Relaxed crystal structures

Ti4Cd2O (C2/m), relaxed in r2SCAN:
{"group": "C2/m", "cell": {"a": 11.237, "b": 3.034, "c": 7.897, "beta": 123.17}, "sites": [["Ti", "4i", 0.1145, 0, 0.3345], ["Ti", "4i", 0.3707, 0, 0.9746], ["Cd", "4i", 0.3708, 0, 0.3251], ["O", "2a", 0, 0, 0]]}

Y4Zn2O (C2/m), relaxed in r2SCAN:
{"group": "C2/m", "cell": {"a": 12.256, "b": 3.64, "c": 8.365, "beta": 125.09}, "sites": [["Y", "4i", 0.0881, 0, 0.3575], ["Y", "4i", 0.3465, 0, 0.9325], ["Zn", "4i", 0.3807, 0, 0.3287], ["O", "2a", 0, 0, 0]]}

Ti4Zn2O (C2/m), relaxed in PBEsol:
{"group": "C2/m", "cell": {"a": 10.445, "b": 3.019, "c": 7.399, "beta": 124}, "sites": [["Ti", "4i", 0.1087, 0, 0.348], ["Ti", "4i", 0.3554, 0, 0.9587], ["Zn", "4i", 0.3749, 0, 0.332], ["O", "2a", 0, 0, 0]]}
